Relaxed structures from a DFT study of O at the coincidence interface of Mo(110) with O-terminated α-quartz SiO2(0001)

They can include metastable forms and reference structures, such as a clean host or a free molecule. Learned potentials proposed many of the starting structures, and made any amorphous part.

A slab (Mo101O73Si30, net moment 3.5 μB), relaxed in r2SCAN with the first 35 atoms held:
204
Lattice="-5.4572 7.7176 0 -11.8239 -5.1451 0 0 0 35.64" pbc="T T F"
Si -12.531 -2.792 15.338
Si -7.523 -2.19 15.453
Si -14.877 1.474 15.468
Si -10.098 1.715 15.466
Si -5.642 1.717 15.479
Si -8.305 5.784 15.452
O -11.284 -2.181 16.149
O -13.486 1.748 16.289
O -7.02 1.66 16.337
O -9.639 5.588 16.342
O -8.462 -3.113 16.423
O -1.855 1.932 16.425
O -6.837 -1.115 16.478
O -10.925 0.724 16.47
O -9.459 2.805 16.505
O -16.039 1.476 16.639
O -4.506 1.902 16.625
O -7.241 6.363 16.605
Mo -7.851 2.904 17.947
Mo -13.236 3.101 17.922
Mo -7.103 0.399 17.982
Mo -1.542 0.508 18.017
Mo -12.432 0.595 17.952
Mo -11.426 -2.147 18.101
Mo -5.852 -2.061 18.081
Mo -5.995 5.548 18.121
Mo -8.857 -2.112 18.238
Mo -9.684 0.322 18.194
Mo -16.141 3.01 18.227
Mo -5.123 3.145 18.238
Mo -2.332 3.076 18.17
Mo -10.656 3.222 18.189
Mo -8.697 5.745 18.187
Mo -15.092 0.411 18.263
Mo -4.177 0.569 18.258
O -3.884 0.286 6.49
O -6.859 4.26 6.543
O -13.821 -0.553 6.609
O -9.391 -0.783 6.691
O -11.232 -4.004 6.814
O -12.017 2.922 6.923
O -3.331 3.763 7.001
O -8.003 1.275 7.316
O -9.92 -3.289 7.416
O -9.957 5.66 7.541
O -5.91 -2.203 7.77
Si -3.974 -0.499 7.882
Si -8.971 0.089 7.991
O -8.26 2.532 7.991
Si -6.903 3.516 7.964
Si -13.981 -1.161 8.093
Si -11.824 3.933 8.133
Si -10.668 -4.454 8.261
O -5.564 2.692 8.345
O -15.461 1.843 8.548
O -13.083 -2.36 8.65
O -2.562 -0.824 8.641
O -10.205 0.74 8.814
O -4.871 0.251 9.014
O -13.184 4.335 8.969
O -8.112 -0.749 9.074
O -10.796 3.301 9.224
O -7.202 4.451 9.263
O -14.233 -0.263 9.404
O -11.473 -4.102 9.623
Si -5.306 1.69 9.577
Si -7.91 5.781 9.809
Si -7.825 -2.079 9.921
Si -15.125 0.989 9.876
Si -10.449 1.89 9.911
Si -12.438 -2.868 10.034
O -9.355 5.406 10.409
O -6.638 1.544 10.456
O -4.189 2.333 10.562
O -4.631 5.59 10.606
O -6.485 -1.938 10.799
O -11.574 -1.733 10.806
O -11.696 1.451 10.847
O -14.292 1.869 10.943
O -9.183 2.038 10.904
O -9.025 -2.301 10.971
O -1.72 1.794 11.104
O -7.071 6.388 11.055
Si -5.055 -2.097 11.48
Si -7.753 1.778 11.565
Si -3.103 2.328 11.738
Si -5.653 6.101 11.741
Si -10.323 -1.904 11.811
Si -12.938 1.744 11.807
O -4.792 -0.741 12.314
O -16.897 2.283 12.415
O -2.978 3.819 12.37
O -7.73 0.447 12.496
O -7.443 3.04 12.532
O -10.474 4.388 12.547
O -12.764 3.136 12.631
O -10.127 -0.535 12.662
O -10.542 -3.061 12.904
O -13.062 0.55 12.896
O -3.478 1.389 12.995
O -5.822 5.045 12.953
Si -13.953 -0.615 13.541
Si -8.8 -0.183 13.512
Si -4.158 0.046 13.539
Si -11.521 3.65 13.52
Si -10.945 -4.451 13.56
Si -6.674 3.887 13.648
O -8.306 -1.534 14.228
O -13.037 -1.719 14.263
O -3.034 -0.808 14.324
O -10.914 2.357 14.258
O -15.162 2.643 14.403
O -5.639 2.991 14.503
O -12.146 -4.182 14.612
O -5.335 0.403 14.608
O -14.885 0.048 14.708
O -8.981 0.843 14.734
O -7.734 4.464 14.744
O -11.862 4.626 14.753
Mo -11.515 1.795 20.225
Mo -8.725 1.766 20.245
Mo -12.398 -3.367 20.34
Mo -9.657 -3.392 20.312
Mo -13.249 -0.812 20.318
Mo -10.594 -0.781 20.332
Mo -7.818 -0.832 20.333
Mo -5.132 -0.786 20.291
Mo -14.175 1.76 20.282
Mo -6.05 1.794 20.288
Mo -3.265 1.769 20.311
Mo -9.642 4.336 20.303
Mo -12.406 4.378 20.337
Mo -6.947 4.356 20.295
Mo -4.182 4.354 20.349
Mo -5.146 6.934 20.295
Mo -2.355 -0.796 20.372
Mo -8.758 -2.072 22.548
Mo -6.011 -2.093 22.536
Mo -15.112 0.492 22.543
Mo -12.375 0.493 22.548
Mo -9.671 0.497 22.513
Mo -6.934 0.482 22.538
Mo -5.112 3.046 22.548
Mo -13.287 3.059 22.533
Mo -10.553 3.057 22.523
Mo -7.842 3.055 22.534
Mo -8.757 5.64 22.541
Mo -11.469 -2.103 22.568
Mo -4.206 0.49 22.557
Mo -1.474 0.487 22.558
Mo -16.017 3.053 22.553
Mo -2.372 3.067 22.562
Mo -6.016 5.621 22.564
Mo -12.381 -3.371 24.796
Mo -9.65 -3.379 24.787
Mo -13.297 -0.803 24.768
Mo -10.564 -0.802 24.789
Mo -7.844 -0.793 24.757
Mo -5.104 -0.798 24.773
Mo -2.379 -0.791 24.8
Mo -14.204 1.776 24.778
Mo -11.474 1.769 24.76
Mo -8.75 1.774 24.759
Mo -6.02 1.778 24.763
Mo -3.289 1.777 24.785
Mo -12.381 4.349 24.757
Mo -9.657 4.344 24.757
Mo -4.19 4.344 24.78
Mo -6.933 4.354 24.756
Mo -5.104 6.926 24.782
Mo -11.49 -2.086 27.034
Mo -8.741 -2.098 27.018
Mo -6.029 -2.074 26.992
Mo -15.108 0.484 26.986
Mo -12.396 0.492 27.003
Mo -9.671 0.474 27.022
Mo -6.927 0.479 27.011
Mo -4.212 0.506 27.019
Mo -7.839 3.049 26.994
Mo -16.044 3.074 27.047
Mo -13.287 3.053 26.999
Mo -10.571 3.076 27.007
Mo -5.117 3.078 26.987
Mo -2.368 3.051 27.04
Mo -8.74 5.637 27.034
Mo -5.999 5.628 26.99
Mo -1.469 0.498 27.062
Mo -9.574 -3.335 29.093
Mo -2.296 -0.887 29.128
Mo -10.577 -0.77 29.08
Mo -7.779 -0.764 29.136
Mo -13.34 -0.727 29.11
Mo -14.148 1.751 29.138
Mo -11.487 1.817 29.135
Mo -8.77 1.768 29.144
Mo -6.089 1.829 29.118
Mo -9.663 4.336 29.111
Mo -6.935 4.318 29.142
Mo -4.226 4.345 29.137
Mo -12.39 4.38 29.138
Mo -5.083 6.824 29.096
Mo -5.121 -0.789 29.212
Mo -3.438 1.774 29.175
O -3.586 0.11 30.309

A slab (Mo101O73Si30, net moment 3.5 μB), relaxed in r2SCAN with the first 35 atoms held:
204
Lattice="-5.4572 7.7176 0 -11.8239 -5.1451 0 0 0 35.64" pbc="T T F"
Si -12.531 -2.792 15.338
Si -7.523 -2.19 15.453
Si -14.877 1.474 15.468
Si -10.098 1.715 15.466
Si -5.642 1.717 15.479
Si -8.305 5.784 15.452
O -11.284 -2.181 16.149
O -13.486 1.748 16.289
O -7.02 1.66 16.337
O -9.639 5.588 16.342
O -8.462 -3.113 16.423
O -1.855 1.932 16.425
O -6.837 -1.115 16.478
O -10.925 0.724 16.47
O -9.459 2.805 16.505
O -16.039 1.476 16.639
O -4.506 1.902 16.625
O -7.241 6.363 16.605
Mo -7.851 2.904 17.947
Mo -13.236 3.101 17.922
Mo -7.103 0.399 17.982
Mo -1.542 0.508 18.017
Mo -12.432 0.595 17.952
Mo -11.426 -2.147 18.101
Mo -5.852 -2.061 18.081
Mo -5.995 5.548 18.121
Mo -8.857 -2.112 18.238
Mo -9.684 0.322 18.194
Mo -16.141 3.01 18.227
Mo -5.123 3.145 18.238
Mo -2.332 3.076 18.17
Mo -10.656 3.222 18.189
Mo -8.697 5.745 18.187
Mo -15.092 0.411 18.263
Mo -4.177 0.569 18.258
O -3.882 0.288 6.491
O -6.86 4.26 6.544
O -13.822 -0.552 6.609
O -9.393 -0.782 6.691
O -11.233 -4.005 6.813
O -12.014 2.924 6.921
O -3.331 3.763 7.002
O -8.003 1.274 7.316
O -9.921 -3.289 7.416
O -9.957 5.661 7.538
O -5.909 -2.202 7.773
Si -3.973 -0.498 7.882
Si -8.972 0.088 7.991
O -8.26 2.531 7.991
Si -6.903 3.516 7.964
Si -13.981 -1.161 8.093
Si -11.822 3.933 8.133
Si -10.668 -4.454 8.261
O -5.564 2.691 8.345
O -15.461 1.843 8.548
O -2.562 -0.825 8.641
O -13.083 -2.36 8.65
O -10.206 0.739 8.815
O -4.87 0.251 9.014
O -13.183 4.334 8.968
O -8.113 -0.75 9.074
O -10.795 3.3 9.225
O -7.203 4.45 9.263
O -14.233 -0.263 9.404
O -11.473 -4.101 9.623
Si -5.305 1.69 9.576
Si -7.91 5.78 9.809
Si -7.825 -2.081 9.921
Si -15.125 0.989 9.876
Si -10.449 1.889 9.912
Si -12.438 -2.868 10.034
O -9.355 5.405 10.409
O -6.638 1.543 10.456
O -4.188 2.333 10.562
O -4.631 5.59 10.606
O -6.485 -1.938 10.799
O -11.574 -1.733 10.806
O -11.695 1.451 10.848
O -14.292 1.869 10.944
O -9.182 2.037 10.904
O -9.024 -2.303 10.971
O -1.719 1.794 11.104
O -7.072 6.388 11.055
Si -5.056 -2.097 11.48
Si -7.753 1.778 11.565
Si -3.103 2.328 11.738
Si -5.653 6.102 11.741
Si -10.322 -1.904 11.811
Si -12.938 1.744 11.807
O -4.792 -0.741 12.314
O -16.898 2.284 12.415
O -2.978 3.819 12.37
O -7.729 0.448 12.497
O -7.442 3.041 12.531
O -10.475 4.388 12.547
O -12.764 3.136 12.631
O -10.126 -0.534 12.661
O -10.543 -3.06 12.905
O -13.062 0.55 12.896
O -3.478 1.389 12.995
O -5.821 5.046 12.953
Si -13.953 -0.615 13.542
Si -8.8 -0.183 13.512
Si -4.158 0.045 13.539
Si -11.521 3.65 13.52
Si -10.945 -4.451 13.56
Si -6.674 3.887 13.648
O -8.306 -1.534 14.227
O -13.037 -1.719 14.264
O -3.034 -0.809 14.324
O -10.914 2.356 14.259
O -15.162 2.643 14.403
O -5.639 2.991 14.503
O -12.146 -4.182 14.613
O -5.335 0.403 14.608
O -14.885 0.047 14.709
O -8.981 0.843 14.734
O -7.734 4.464 14.744
O -11.862 4.626 14.754
Mo -11.515 1.796 20.227
Mo -8.727 1.765 20.246
Mo -12.397 -3.368 20.339
Mo -9.655 -3.389 20.314
Mo -13.249 -0.811 20.318
Mo -10.595 -0.781 20.33
Mo -7.818 -0.83 20.333
Mo -5.131 -0.785 20.291
Mo -14.178 1.759 20.283
Mo -6.05 1.794 20.29
Mo -3.263 1.771 20.31
Mo -9.641 4.336 20.303
Mo -12.406 4.379 20.337
Mo -6.947 4.356 20.296
Mo -4.184 4.352 20.348
Mo -5.143 6.934 20.295
Mo -2.355 -0.797 20.37
Mo -8.76 -2.07 22.546
Mo -6.012 -2.095 22.537
Mo -15.11 0.492 22.545
Mo -12.377 0.493 22.548
Mo -9.67 0.499 22.516
Mo -6.935 0.484 22.536
Mo -5.11 3.046 22.548
Mo -13.286 3.061 22.535
Mo -10.555 3.056 22.526
Mo -7.843 3.054 22.537
Mo -8.755 5.637 22.542
Mo -11.469 -2.098 22.568
Mo -4.205 0.486 22.557
Mo -1.472 0.489 22.552
Mo -16.018 3.052 22.552
Mo -2.375 3.066 22.558
Mo -6.019 5.619 22.565
Mo -12.382 -3.37 24.792
Mo -9.651 -3.378 24.784
Mo -13.291 -0.797 24.776
Mo -10.564 -0.802 24.781
Mo -7.841 -0.795 24.761
Mo -5.11 -0.797 24.765
Mo -2.379 -0.798 24.797
Mo -14.208 1.775 24.772
Mo -11.474 1.771 24.76
Mo -8.752 1.777 24.765
Mo -6.021 1.779 24.763
Mo -3.287 1.773 24.783
Mo -12.386 4.343 24.756
Mo -9.657 4.348 24.763
Mo -4.193 4.343 24.787
Mo -6.929 4.352 24.757
Mo -5.104 6.925 24.779
Mo -11.481 -2.083 27.032
Mo -8.744 -2.094 27
Mo -6.017 -2.079 27.015
Mo -15.115 0.485 26.988
Mo -12.401 0.496 26.995
Mo -9.673 0.486 27.03
Mo -6.923 0.488 26.994
Mo -4.207 0.506 27.016
Mo -1.456 0.493 27.037
Mo -13.29 3.047 27.007
Mo -2.355 3.046 27.043
Mo -16.044 3.067 27.036
Mo -10.58 3.077 27.023
Mo -7.842 3.055 27.019
Mo -5.112 3.069 26.994
Mo -6.015 5.626 27.011
Mo -8.744 5.653 27.009
Mo -9.599 -3.353 29.108
Mo -10.552 -0.769 29.068
Mo -5.146 -0.848 29.135
Mo -2.422 -0.829 29.082
Mo -13.298 -0.666 29.102
Mo -7.815 -0.745 29.148
Mo -14.157 1.77 29.141
Mo -6.01 1.787 29.141
Mo -3.359 1.75 29.092
Mo -6.922 4.31 29.116
Mo -12.516 4.412 29.137
Mo -4.212 4.371 29.132
Mo -5.099 6.819 29.102
Mo -8.689 1.729 29.173
Mo -11.474 1.85 29.215
Mo -9.656 4.361 29.218
O -10.045 2.729 30.353

A slab (Mo101O73Si30, net moment 3.6 μB), relaxed in r2SCAN with the first 35 atoms held:
204
Lattice="-5.4572 7.7176 0 -11.8239 -5.1451 0 0 0 35.64" pbc="T T F"
Si -12.531 -2.792 15.338
Si -7.523 -2.19 15.453
Si -14.877 1.474 15.468
Si -10.098 1.715 15.466
Si -5.642 1.717 15.479
Si -8.305 5.784 15.452
O -11.284 -2.181 16.149
O -13.486 1.748 16.289
O -7.02 1.66 16.337
O -9.639 5.588 16.342
O -8.462 -3.113 16.423
O -1.855 1.932 16.425
O -6.837 -1.115 16.478
O -10.925 0.724 16.47
O -9.459 2.805 16.505
O -16.039 1.476 16.639
O -4.506 1.902 16.625
O -7.241 6.363 16.605
Mo -7.851 2.904 17.947
Mo -13.236 3.101 17.922
Mo -7.103 0.399 17.982
Mo -1.542 0.508 18.017
Mo -12.432 0.595 17.952
Mo -11.426 -2.147 18.101
Mo -5.852 -2.061 18.081
Mo -5.995 5.548 18.121
Mo -8.857 -2.112 18.238
Mo -9.684 0.322 18.194
Mo -16.141 3.01 18.227
Mo -5.123 3.145 18.238
Mo -2.332 3.076 18.17
Mo -10.656 3.222 18.189
Mo -8.697 5.745 18.187
Mo -15.092 0.411 18.263
Mo -4.177 0.569 18.258
O -10.271 -0.31 6.008
O -3.878 0.297 6.502
O -13.787 -0.569 6.627
O -6.772 4.299 6.56
O -11.692 -4.427 6.825
O -9.36 -0.872 6.79
O -11.996 2.926 6.893
O -3.318 3.767 6.993
O -10.418 -3.48 7.145
O -8.06 1.368 7.238
O -9.919 5.662 7.556
O -5.877 -2.201 7.746
Si -3.955 -0.488 7.892
Si -8.918 0.198 8.022
O -8.237 2.582 8.04
Si -6.867 3.547 7.969
Si -13.985 -1.182 8.106
Si -11.828 3.938 8.092
Si -10.878 -4.606 8.209
O -5.542 2.696 8.351
O -15.491 1.801 8.545
O -13.113 -2.398 8.668
O -2.546 -0.806 8.66
O -10.203 0.755 8.808
O -7.75 -3.318 8.877
O -8.021 -0.675 9.022
O -4.865 0.252 9.022
O -10.846 3.312 9.24
O -7.168 4.472 9.278
O -14.229 -0.279 9.415
O -11.514 -4.157 9.634
Si -5.298 1.694 9.583
Si -7.893 5.792 9.821
Si -7.801 -2.039 9.863
Si -15.126 0.974 9.878
Si -10.466 1.909 9.915
Si -12.456 -2.908 10.046
O -9.337 5.403 10.417
O -6.635 1.552 10.461
O -4.185 2.332 10.572
O -4.622 5.572 10.626
O -6.472 -1.946 10.761
O -11.581 -1.764 10.794
O -9.021 -2.215 10.895
O -11.69 1.431 10.855
O -14.284 1.871 10.925
O -9.183 2.048 10.886
O -1.725 1.776 11.136
O -7.061 6.4 11.07
Si -5.053 -2.1 11.47
Si -7.758 1.785 11.562
Si -10.311 -1.902 11.78
Si -12.941 1.74 11.803
Si -3.109 2.322 11.755
Si -5.645 6.097 11.753
O -4.807 -0.746 12.314
O -16.876 2.272 12.423
O -2.983 3.814 12.381
O -7.746 0.448 12.485
O -7.454 3.042 12.535
O -10.483 4.385 12.536
O -12.766 3.134 12.624
O -10.137 -0.546 12.659
O -10.477 -3.084 12.856
O -13.072 0.551 12.895
O -3.497 1.387 13.01
O -5.825 5.043 12.964
Si -10.92 -4.445 13.548
Si -13.957 -0.615 13.546
Si -8.809 -0.187 13.507
Si -4.171 0.037 13.541
Si -11.525 3.649 13.517
Si -6.679 3.884 13.652
O -8.305 -1.533 14.226
O -13.034 -1.711 14.269
O -3.04 -0.815 14.318
O -10.914 2.358 14.258
O -15.15 2.65 14.409
O -5.641 2.986 14.499
O -12.13 -4.162 14.587
O -5.344 0.396 14.614
O -14.891 0.048 14.71
O -8.986 0.842 14.728
O -11.864 4.626 14.749
O -7.737 4.459 14.75
Mo -11.515 1.796 20.226
Mo -8.725 1.765 20.245
Mo -12.398 -3.367 20.34
Mo -9.656 -3.39 20.313
Mo -13.25 -0.811 20.318
Mo -10.595 -0.781 20.33
Mo -7.818 -0.83 20.332
Mo -5.132 -0.786 20.291
Mo -14.177 1.759 20.282
Mo -6.05 1.795 20.289
Mo -3.265 1.77 20.311
Mo -9.641 4.336 20.303
Mo -12.406 4.378 20.337
Mo -6.946 4.356 20.296
Mo -4.183 4.353 20.349
Mo -5.144 6.934 20.295
Mo -2.355 -0.797 20.371
Mo -8.76 -2.07 22.546
Mo -6.011 -2.094 22.535
Mo -15.112 0.493 22.544
Mo -12.376 0.493 22.548
Mo -9.671 0.498 22.514
Mo -6.934 0.483 22.536
Mo -5.111 3.047 22.549
Mo -13.287 3.06 22.535
Mo -10.553 3.055 22.523
Mo -7.842 3.055 22.535
Mo -8.756 5.637 22.541
Mo -11.47 -2.101 22.568
Mo -4.206 0.488 22.555
Mo -1.474 0.487 22.556
Mo -16.018 3.053 22.554
Mo -2.374 3.068 22.562
Mo -6.017 5.62 22.565
Mo -12.382 -3.369 24.795
Mo -9.651 -3.38 24.784
Mo -13.297 -0.801 24.773
Mo -10.563 -0.802 24.788
Mo -7.84 -0.796 24.756
Mo -5.106 -0.798 24.769
Mo -2.378 -0.791 24.793
Mo -14.205 1.772 24.778
Mo -11.474 1.769 24.76
Mo -8.748 1.774 24.757
Mo -6.02 1.779 24.761
Mo -3.289 1.774 24.785
Mo -12.387 4.343 24.75
Mo -9.657 4.345 24.762
Mo -4.194 4.344 24.788
Mo -6.932 4.353 24.761
Mo -5.104 6.924 24.781
Mo -11.485 -2.086 27.034
Mo -8.74 -2.1 27.014
Mo -6.022 -2.081 26.999
Mo -15.112 0.486 26.991
Mo -12.391 0.491 27.007
Mo -9.667 0.477 27.019
Mo -6.926 0.487 27.004
Mo -4.207 0.503 27.016
Mo -1.46 0.49 27.039
Mo -7.835 3.049 27.009
Mo -2.358 3.046 27.044
Mo -16.042 3.074 27.04
Mo -13.287 3.05 27
Mo -10.57 3.073 27.007
Mo -5.115 3.072 26.998
Mo -8.736 5.642 27.024
Mo -6.011 5.631 27.011
Mo -9.583 -3.339 29.094
Mo -10.545 -0.769 29.086
Mo -7.797 -0.765 29.13
Mo -5.153 -0.833 29.133
Mo -2.402 -0.822 29.086
Mo -13.318 -0.7 29.107
Mo -3.362 1.75 29.099
Mo -14.166 1.759 29.134
Mo -11.471 1.818 29.134
Mo -8.749 1.771 29.134
Mo -6.004 1.772 29.139
Mo -12.399 4.349 29.139
Mo -6.93 4.301 29.138
Mo -9.655 4.351 29.133
Mo -4.233 4.365 29.136
Mo -5.083 6.822 29.106

A slab (Mo101O73Si30, net moment 3.5 μB), relaxed in r2SCAN with the first 35 atoms held:
204
Lattice="-5.4572 7.7176 0 -11.8239 -5.1451 0 0 0 35.64" pbc="T T F"
Si -12.531 -2.792 15.338
Si -7.523 -2.19 15.453
Si -14.877 1.474 15.468
Si -10.098 1.715 15.466
Si -5.642 1.717 15.479
Si -8.305 5.784 15.452
O -11.284 -2.181 16.149
O -13.486 1.748 16.289
O -7.02 1.66 16.337
O -9.639 5.588 16.342
O -8.462 -3.113 16.423
O -1.855 1.932 16.425
O -6.837 -1.115 16.478
O -10.925 0.724 16.47
O -9.459 2.805 16.505
O -16.039 1.476 16.639
O -4.506 1.902 16.625
O -7.241 6.363 16.605
Mo -7.851 2.904 17.947
Mo -13.236 3.101 17.922
Mo -7.103 0.399 17.982
Mo -1.542 0.508 18.017
Mo -12.432 0.595 17.952
Mo -11.426 -2.147 18.101
Mo -5.852 -2.061 18.081
Mo -5.995 5.548 18.121
Mo -8.857 -2.112 18.238
Mo -9.684 0.322 18.194
Mo -16.141 3.01 18.227
Mo -5.123 3.145 18.238
Mo -2.332 3.076 18.17
Mo -10.656 3.222 18.189
Mo -8.697 5.745 18.187
Mo -15.092 0.411 18.263
Mo -4.177 0.569 18.258
O -3.884 0.286 6.49
O -6.858 4.261 6.543
O -13.821 -0.553 6.608
O -9.389 -0.782 6.69
O -11.232 -4.002 6.814
O -12.017 2.921 6.923
O -3.331 3.763 7.001
O -8 1.274 7.317
O -9.921 -3.287 7.418
O -9.957 5.66 7.542
O -5.91 -2.204 7.77
Si -3.974 -0.498 7.882
Si -8.97 0.088 7.991
O -8.259 2.532 7.99
Si -6.903 3.517 7.964
Si -13.981 -1.161 8.093
Si -11.823 3.933 8.133
Si -10.668 -4.452 8.262
O -5.564 2.692 8.345
O -15.46 1.845 8.548
O -2.563 -0.823 8.641
O -13.084 -2.36 8.651
O -10.204 0.739 8.814
O -4.871 0.251 9.014
O -13.183 4.333 8.97
O -8.112 -0.751 9.074
O -10.794 3.3 9.223
O -7.204 4.451 9.262
O -14.233 -0.262 9.403
O -11.474 -4.102 9.623
Si -5.306 1.691 9.577
Si -7.911 5.781 9.809
Si -7.825 -2.081 9.922
Si -15.125 0.99 9.876
Si -10.449 1.889 9.911
Si -12.439 -2.868 10.035
O -9.356 5.406 10.409
O -6.64 1.544 10.456
O -4.19 2.333 10.563
O -4.632 5.591 10.605
O -6.486 -1.938 10.801
O -11.575 -1.733 10.807
O -11.697 1.451 10.845
O -14.293 1.869 10.945
O -9.184 2.037 10.905
O -9.026 -2.303 10.97
O -1.72 1.794 11.104
O -7.072 6.387 11.056
Si -5.056 -2.097 11.481
Si -7.753 1.779 11.565
Si -3.104 2.328 11.739
Si -5.653 6.102 11.741
Si -10.323 -1.904 11.811
Si -12.938 1.744 11.807
O -4.792 -0.74 12.314
O -16.898 2.284 12.415
O -2.978 3.819 12.37
O -7.728 0.448 12.498
O -7.443 3.041 12.531
O -10.474 4.389 12.547
O -12.763 3.136 12.63
O -10.126 -0.535 12.661
O -10.543 -3.06 12.905
O -13.06 0.55 12.896
O -3.478 1.39 12.997
O -5.82 5.045 12.953
Si -13.953 -0.615 13.541
Si -8.799 -0.183 13.512
Si -4.158 0.046 13.539
Si -11.521 3.65 13.52
Si -10.945 -4.451 13.56
Si -6.674 3.887 13.647
O -8.306 -1.534 14.227
O -13.037 -1.719 14.263
O -3.034 -0.809 14.323
O -10.913 2.357 14.258
O -15.162 2.643 14.403
O -5.64 2.99 14.502
O -12.146 -4.183 14.613
O -5.335 0.403 14.608
O -14.885 0.048 14.708
O -8.981 0.843 14.734
O -7.734 4.464 14.744
O -11.863 4.625 14.754
Mo -11.514 1.796 20.227
Mo -8.725 1.765 20.245
Mo -12.399 -3.367 20.339
Mo -9.655 -3.389 20.312
Mo -13.249 -0.811 20.317
Mo -10.595 -0.781 20.33
Mo -7.819 -0.831 20.334
Mo -5.132 -0.786 20.291
Mo -14.178 1.758 20.282
Mo -6.051 1.795 20.289
Mo -3.265 1.77 20.311
Mo -9.641 4.336 20.303
Mo -12.405 4.378 20.338
Mo -6.946 4.357 20.297
Mo -4.183 4.352 20.349
Mo -5.143 6.936 20.294
Mo -2.356 -0.797 20.371
Mo -8.759 -2.07 22.547
Mo -6.01 -2.091 22.537
Mo -15.11 0.496 22.54
Mo -12.375 0.492 22.546
Mo -9.67 0.498 22.516
Mo -6.935 0.484 22.54
Mo -5.11 3.047 22.55
Mo -16.018 3.052 22.55
Mo -13.285 3.065 22.535
Mo -10.551 3.055 22.525
Mo -7.843 3.054 22.535
Mo -8.757 5.639 22.541
Mo -11.468 -2.102 22.567
Mo -4.208 0.488 22.556
Mo -1.474 0.487 22.554
Mo -2.376 3.068 22.562
Mo -6.017 5.619 22.564
Mo -12.385 4.343 24.746
Mo -12.383 -3.369 24.792
Mo -9.645 -3.375 24.787
Mo -13.296 -0.799 24.769
Mo -10.567 -0.799 24.785
Mo -7.84 -0.795 24.758
Mo -5.109 -0.797 24.778
Mo -2.377 -0.793 24.791
Mo -14.207 1.771 24.773
Mo -11.475 1.77 24.763
Mo -8.744 1.772 24.764
Mo -6.021 1.78 24.761
Mo -3.285 1.772 24.78
Mo -9.656 4.344 24.766
Mo -4.198 4.338 24.787
Mo -6.933 4.355 24.758
Mo -5.104 6.926 24.776
Mo -11.49 -2.084 27.032
Mo -8.75 -2.094 26.995
Mo -6.027 -2.075 27.014
Mo -15.112 0.493 26.983
Mo -12.395 0.489 27.006
Mo -9.669 0.476 27.026
Mo -6.931 0.49 27.026
Mo -4.213 0.509 27.026
Mo -1.457 0.489 27.037
Mo -7.823 3.049 27.021
Mo -2.362 3.048 27.036
Mo -16.042 3.077 27.034
Mo -13.286 3.056 27.001
Mo -10.57 3.076 26.999
Mo -5.114 3.081 26.982
Mo -8.73 5.643 27.012
Mo -6.009 5.632 27.009
Mo -9.588 -3.308 29.087
Mo -10.53 -0.774 29.091
Mo -2.398 -0.815 29.086
Mo -13.353 -0.692 29.116
Mo -14.181 1.756 29.132
Mo -11.487 1.806 29.144
Mo -8.854 1.831 29.126
Mo -3.341 1.772 29.082
Mo -12.408 4.35 29.115
Mo -6.924 4.29 29.14
Mo -9.658 4.364 29.145
Mo -4.24 4.352 29.13
Mo -5.074 6.826 29.104
Mo -5.071 -0.869 29.173
Mo -7.817 -0.734 29.201
Mo -5.98 1.77 29.231
O -6.419 0.15 30.362
